Relaxed structures from a DFT study of Si3Ge (P-4m2) with Bi on 4.17% of the Si sites (1.5×10²¹ cm⁻³); ordered alloy, periodic array of neutral dopants, site beside 2 Si and 2 Ge, at the undoped r2SCAN lattice

They can include metastable forms, forms that only their symmetry keeps from distorting, and reference structures, such as a clean host or a free molecule. Many lattices were held, and may come from another functional.

A doped cell (BiGe8Si23), relaxed in r2SCAN on the undoped crystal's lattice:
{"group": "Fmm2", "cell": {"a": 15.542, "b": 15.542, "c": 10.985}, "sites": [["Bi", "4a", 0, 0, 0.7483], ["Ge", "8d", 0.1235, 0, 0.3749], ["Ge", "8d", 0.1399, 0, 0.89], ["Ge", "16e", 0.1259, 0.2492, 0.8733], ["Si", "4a", 0, 0, 0.2471], ["Si", "8b", 0.25, 0.25, 0.2469], ["Si", "8c", 0, 0.1234, 0.1253], ["Si", "8c", 0, 0.139, 0.6114], ["Si", "8c", 0, 0.2465, 0.2481], ["Si", "8d", 0.2467, 0, 0.2455], ["Si", "16e", 0.1261, 0.1275, 0.0067], ["Si", "16e", 0.1269, 0.1262, 0.4997], ["Si", "16e", 0.2492, 0.126, 0.6264]]}

A doped cell (BiGe8Si23), relaxed in r2SCAN on the undoped crystal's lattice:
{"group": "I-42m", "cell": {"a": 10.99, "c": 10.985}, "sites": [["Bi", "2b", 0, 0, 0.5], ["Ge", "16j", 0.0013, 0.2535, 0.2466], ["Si", "2a", 0, 0, 0], ["Si", "4c", 0, 0.5, 0], ["Si", "8i", 0.1234, 0.1234, 0.1217], ["Si", "8i", 0.1393, 0.1393, 0.636], ["Si", "8i", 0.2464, 0.2464, 0.9988], ["Si", "16j", 0.1235, 0.3753, 0.3796]]}
